Relaxed surfaces of MnPtO4 (I41md)

Miller indices refer to the conventional cell with roughly a = 6.3 Å, c = 6.0 Å. A slab's termination, or an adsorbate's site, needn't be the most stable one. Unless it was free, the lattice is the bulk crystal's, which may come from another functional.

A (100) slab (16 Mn, 64 O and 16 Pt atoms), relaxed in r2SCAN:
96
Lattice="8.736 0 0 -0.4256 8.7224 0 0 0 26.2397" pbc="T T F"
O 5.356 1.03 7.134
O 0.776 5.391 7.134
O 7.552 3.327 7.162
O 2.971 7.689 7.162
Mn 4.38 0.01 8.242
O 7.827 0.767 8.225
O 3.032 1.433 8.182
O 1.281 3.103 8.238
O 4.964 3.492 8.192
Mn -0.2 4.371 8.242
O 3.246 5.128 8.225
O 7.187 5.795 8.182
O 5.436 7.464 8.238
O 0.384 7.853 8.192
Pt 1.066 1.118 8.307
Pt 6.448 2.184 8.339
Pt 5.221 5.479 8.307
Pt 1.867 6.546 8.339
Mn 3.116 3.268 8.527
Mn 7.271 7.629 8.527
O 5.353 1.06 9.545
O 0.772 5.422 9.545
O 7.532 3.338 9.597
O 2.951 7.699 9.597
O 3.174 3.308 10.337
O 7.329 7.67 10.337
O 0.983 1.024 10.354
O 5.138 5.385 10.354
O 3.45 0.78 11.537
Pt 5.41 1.097 11.5
O 7.389 1.373 11.509
O 5.596 3.088 11.529
Mn 7.472 3.258 11.475
O 0.61 3.486 11.515
O 7.605 5.142 11.537
Pt 0.829 5.459 11.5
O 2.809 5.734 11.509
O 1.015 7.449 11.529
Mn 2.891 7.62 11.475
O 4.766 7.847 11.515
Pt 2.071 2.175 11.561
Mn 4.159 4.356 11.597
Pt 6.227 6.536 11.561
Mn -0.421 8.717 11.597
O 0.99 1.049 12.771
O 3.162 3.312 12.811
O 5.146 5.41 12.771
O 7.318 7.673 12.811
O 7.53 3.312 13.429
O 2.95 7.673 13.429
O 5.358 1.049 13.469
O 0.778 5.41 13.469
Mn -0.209 4.356 14.643
Mn 3.947 8.717 14.643
O 7.818 0.78 14.703
Pt 1.042 1.097 14.74
O 3.021 1.373 14.731
Pt 6.439 2.175 14.679
O 1.228 3.088 14.71
O 4.978 3.486 14.725
O 3.237 5.142 14.703
Pt 5.197 5.459 14.74
O 7.177 5.734 14.731
Pt 1.859 6.536 14.679
O 5.383 7.449 14.71
O 0.398 7.847 14.725
Mn 3.104 3.258 14.765
Mn 7.259 7.62 14.765
O 5.351 1.024 15.886
O 7.542 3.308 15.903
O 0.77 5.385 15.886
O 2.961 7.67 15.903
O 3.164 3.338 16.643
O 7.319 7.699 16.643
O 0.985 1.06 16.695
O 5.14 5.422 16.695
Mn 7.484 3.268 17.712
Mn 2.903 7.629 17.712
Pt 5.433 1.118 17.933
Pt 2.08 2.184 17.9
Pt 0.853 5.479 17.933
Pt 6.235 6.546 17.9
Mn 0.012 0.01 17.998
O 3.459 0.767 18.014
O 5.649 3.103 18.002
O 0.596 3.492 18.047
Mn 4.168 4.371 17.998
O 7.614 5.128 18.014
O 1.068 7.464 18.002
O 4.752 7.853 18.047
O 7.4 1.433 18.058
O 2.819 5.795 18.058
O 0.988 1.03 19.106
O 3.184 3.327 19.078
O 5.144 5.391 19.106
O 7.339 7.689 19.078

A (310) slab (24 Mn, 96 O and 24 Pt atoms, net moment 0.3 μB), relaxed in r2SCAN with the first 64 atoms held:
144
Lattice="10.4424 0 0 -3.4708 11.5367 0 0 0 26.8425" pbc="T T F"
O 1.88 2.058 11.138
O 0.144 7.827 11.138
O 0.968 5.076 11.181
O -0.767 10.845 11.181
Pt 9.061 1.147 11.317
Mn 8.185 4.047 11.315
Pt 7.326 6.915 11.317
Mn 6.449 9.816 11.315
O 5.826 0.101 11.491
O 4.94 3.127 11.454
O 4.091 5.87 11.491
O 3.205 8.896 11.454
O -0.747 2.988 11.695
O -1.54 5.745 11.707
O -2.483 8.756 11.695
O -3.275 11.514 11.707
Mn 1.911 0.587 12.313
Pt 1.057 3.453 12.316
Mn 0.175 6.355 12.313
Pt -0.679 9.222 12.316
O 3.691 1.036 12.924
O 2.82 4.059 12.936
O 1.956 6.804 12.924
O 1.085 9.828 12.936
O 7.625 3.789 13.136
O 5.89 9.558 13.136
O 8.449 1.039 13.18
O 6.714 6.807 13.18
Mn 5.223 0.01 13.314
Pt 4.364 2.877 13.315
Mn 3.488 5.778 13.314
Pt 2.629 8.646 13.315
O 1.129 1.832 13.49
O 0.244 4.858 13.453
O -0.606 7.601 13.49
O -1.492 10.627 13.453
O 5.941 1.708 13.706
O 4.998 4.719 13.694
O 4.206 7.476 13.706
O 3.263 10.487 13.694
Mn 7.656 2.318 14.312
Pt 6.802 5.184 14.314
Mn 5.921 8.086 14.312
Pt 5.067 10.953 14.314
O 10.301 0.022 14.935
O 9.437 2.767 14.923
O 8.566 5.79 14.935
O 7.701 8.535 14.923
O 2.929 5.52 15.135
O 1.193 11.289 15.135
O 3.752 2.77 15.179
O 2.017 8.538 15.179
Mn 0.526 1.741 15.313
Pt -0.332 4.608 15.314
Mn -1.209 7.509 15.313
Pt -2.068 10.377 15.314
O 7.725 0.821 15.452
O 6.875 3.563 15.489
O 5.989 6.589 15.452
O 5.14 9.332 15.489
O 2.037 0.682 15.693
O 1.245 3.439 15.705
O 0.302 6.45 15.693
O -0.491 9.207 15.705
O -0.298 1.601 7.199
O -1.041 4.284 7.219
O -2.033 7.369 7.199
O -2.776 10.052 7.219
Mn -0.689 2.939 8.301
Mn -2.425 8.707 8.301
Pt 0.033 0.007 8.372
Pt -1.702 5.775 8.372
O 1.881 0.645 8.64
O 0.145 6.414 8.64
O 1.056 3.333 8.699
O -0.679 9.102 8.699
O 6.604 0.316 9.19
O 5.72 3.384 9.185
Pt 1.634 5.18 9.211
O 4.868 6.085 9.19
O 3.984 9.152 9.185
Pt -0.101 10.949 9.211
O 9.544 1.383 9.446
Mn 2.463 2.311 9.436
O 7.809 7.151 9.446
Mn 0.728 8.079 9.436
O 4.019 1.283 9.486
O 3.216 4.001 9.538
O 8.824 4.131 9.533
O 2.284 7.051 9.486
O 1.48 9.769 9.538
O 7.089 9.899 9.533
Mn 4.94 4.626 10.23
Mn 3.205 10.394 10.23
Pt 5.764 1.73 10.31
Pt 4.029 7.498 10.31
O 6.669 5.078 10.943
O 4.934 10.846 10.943
O 7.498 2.319 10.993
O 5.763 8.087 10.994
Pt 3.835 1.157 16.329
Mn 2.962 4.032 16.298
Pt 2.099 6.926 16.329
Mn 1.228 9.8 16.298
O -0.052 1.465 17.111
O 5.528 1.747 17.15
O 4.684 4.437 17.088
O -1.785 7.231 17.117
O 2.949 10.205 17.089
Mn 6.3 3.472 17.196
O -0.983 4.469 17.16
O 3.792 7.516 17.152
Mn 4.565 9.239 17.197
O -2.719 10.237 17.16
Pt 7.101 0.528 17.394
Pt 5.363 6.295 17.397
O 2.954 2.54 17.462
O 2.157 5.287 17.478
O 1.218 8.309 17.463
O 0.422 11.055 17.478
O 7.686 2.387 17.846
O 6.903 5.099 17.833
O 5.952 8.155 17.844
O 5.169 10.868 17.835
Pt 9.557 2.86 18.309
Pt 7.82 8.627 18.311
Mn 8.673 5.733 18.406
Mn 6.938 11.503 18.401
O 1.72 0.368 19.039
O 0.832 3.428 19.023
O -0.015 6.137 19.043
O -0.905 9.194 19.027
Mn 1.649 5.155 19.218
Mn -0.085 10.924 19.218
O 9.648 1.241 19.426
Pt 2.376 2.206 19.375
O 7.911 7.006 19.429
Pt 0.641 7.975 19.376
O 8.734 4.272 19.456
O 6.999 10.035 19.458
O 3.85 0.984 19.87
O 2.894 4.084 19.873
O 2.114 6.752 19.869
O 1.157 9.854 19.876

A (301) slab (12 Mn, 48 O and 12 Pt atoms), relaxed in r2SCAN with the first 27 atoms held:
72
Lattice="6.3203 0 0 -3.1601 9.572 0 0 0 26.5659" pbc="T T F"
O 3.16 4.592 11.12
Mn 0 7.762 11.313
O 0 1.528 11.465
Mn 3.16 6.344 11.816
O -1.24 6.424 11.784
O 1.24 6.424 11.784
O 3.16 1.636 12.197
Pt 0 4.942 12.309
O 3.16 8.11 12.472
O 1.197 3.452 12.836
Pt 3.16 3.52 12.808
O 5.123 3.452 12.836
O 0 8.479 13.11
Mn 0 2.076 13.303
O 3.16 5.414 13.455
O 1.24 0.739 13.774
Mn 3.16 0.659 13.806
O 5.081 0.739 13.774
O 0 5.522 14.187
Pt 3.16 8.828 14.3
O 3.16 2.424 14.462
O -1.963 7.339 14.826
O 1.963 7.339 14.826
Pt 0 7.407 14.799
O 0 2.793 15.101
Mn 3.16 5.963 15.294
O 0 9.301 15.446
O 0 6.312 7.149
O -1.837 8.015 7.523
O 1.837 8.015 7.523
Mn 3.16 9.379 7.576
Mn 0 8.034 7.954
O 0 3.34 8.179
Pt 3.16 6.607 8.158
O 3.16 0.208 8.426
O 1.97 5.09 8.645
O 4.35 5.09 8.645
Pt 0 5.23 8.772
O 0 0.747 9.155
Mn 3.16 3.882 9.463
O 0 7.141 9.497
O 1.943 2.512 9.706
O 4.378 2.512 9.706
Mn 0 2.505 9.777
Pt 3.16 1.01 10.247
O 3.16 7.285 10.18
O 0 4.213 10.474
O -1.198 9.119 10.832
O 1.198 9.119 10.832
Pt 3.16 9.199 10.826
Mn 0 4.478 15.842
O 1.924 4.626 15.768
O 4.396 4.626 15.768
O 3.16 9.419 16.172
Pt 3.16 3.185 16.361
O 0 6.326 16.471
Pt 0 1.724 16.823
O 1.972 1.681 16.961
O 4.348 1.681 16.961
O 3.16 6.739 17.025
Mn 3.16 0.233 17.165
O 0 3.636 17.392
O -1.213 8.577 17.843
O 1.213 8.577 17.843
Mn 3.16 8.581 17.878
O 3.16 3.879 18.165
Pt 0 7.003 18.284
O 0 0.667 18.498
Pt 3.16 5.732 18.674
O -1.267 5.7 18.935
O 1.267 5.7 18.935
O 3.16 7.569 19.355

A (110) slab (12 Mn, 48 O and 12 Pt atoms), relaxed in r2SCAN:
72
Lattice="5.3913 0 0 1.3418 9.9904 0 0 0 27.2128" pbc="T T F"
O 0.215 1.572 7.097
O 1.998 4.27 7.105
O 3.581 6.568 7.097
O 5.364 9.266 7.105
Pt 1.749 2.479 7.951
Pt 5.116 7.474 7.951
Mn 5.273 0.092 8.05
Mn 3.248 5.088 8.05
O 1.646 0.606 8.656
O 3.422 3.234 8.723
O 5.012 5.601 8.656
O 1.397 8.229 8.723
O 4.35 0.776 9.476
O 2.325 5.772 9.476
O 0.566 3.139 9.561
O 3.933 8.134 9.561
Pt 2.643 0.015 10.236
Mn 4.324 2.534 10.234
Pt 6.009 5.01 10.236
Mn 2.3 7.529 10.234
O 2.723 1.869 11.02
O 4.313 4.273 10.955
O 6.09 6.864 11.02
O 2.288 9.268 10.955
O 5.418 1.876 11.712
O 3.393 6.871 11.712
O 1.628 4.255 11.77
O 4.994 9.25 11.77
Pt 5.34 0.029 12.495
Mn 1.624 2.504 12.48
Pt 3.316 5.024 12.495
Mn 4.991 7.499 12.48
O 3.243 3.171 13.216
O 1.218 8.167 13.216
O 1.638 0.785 13.271
O 5.004 5.78 13.271
O 4.258 0.674 14.008
O 0.626 3.278 13.959
O 2.233 5.669 14.008
O 3.993 8.273 13.959
Mn 2.63 0.008 14.731
Pt 4.328 2.526 14.728
Mn 5.996 5.004 14.731
Pt 2.303 7.521 14.728
O 2.648 1.747 15.467
O 4.405 4.375 15.51
O 6.014 6.743 15.467
O 2.38 9.371 15.51
O 1.693 4.363 16.197
O 5.06 9.358 16.197
O 5.331 1.774 16.26
O 3.307 6.769 16.26
Mn 5.317 0.037 16.965
Pt 1.631 2.512 16.99
Mn 3.292 5.032 16.965
Pt 4.998 7.507 16.99
O 1.568 0.649 17.721
O 4.934 5.644 17.721
O 3.314 3.293 17.757
O 1.289 8.288 17.757
O 4.441 0.772 18.491
O 2.416 5.767 18.491
O 0.622 3.137 18.551
O 3.989 8.133 18.551
Pt 2.753 0.03 19.244
Mn 4.264 2.629 19.153
Pt 0.729 5.025 19.244
Mn 2.239 7.625 19.153
O 3.005 1.79 20.105
O 4.567 4.082 20.107
O 0.981 6.785 20.105
O 2.542 9.078 20.107
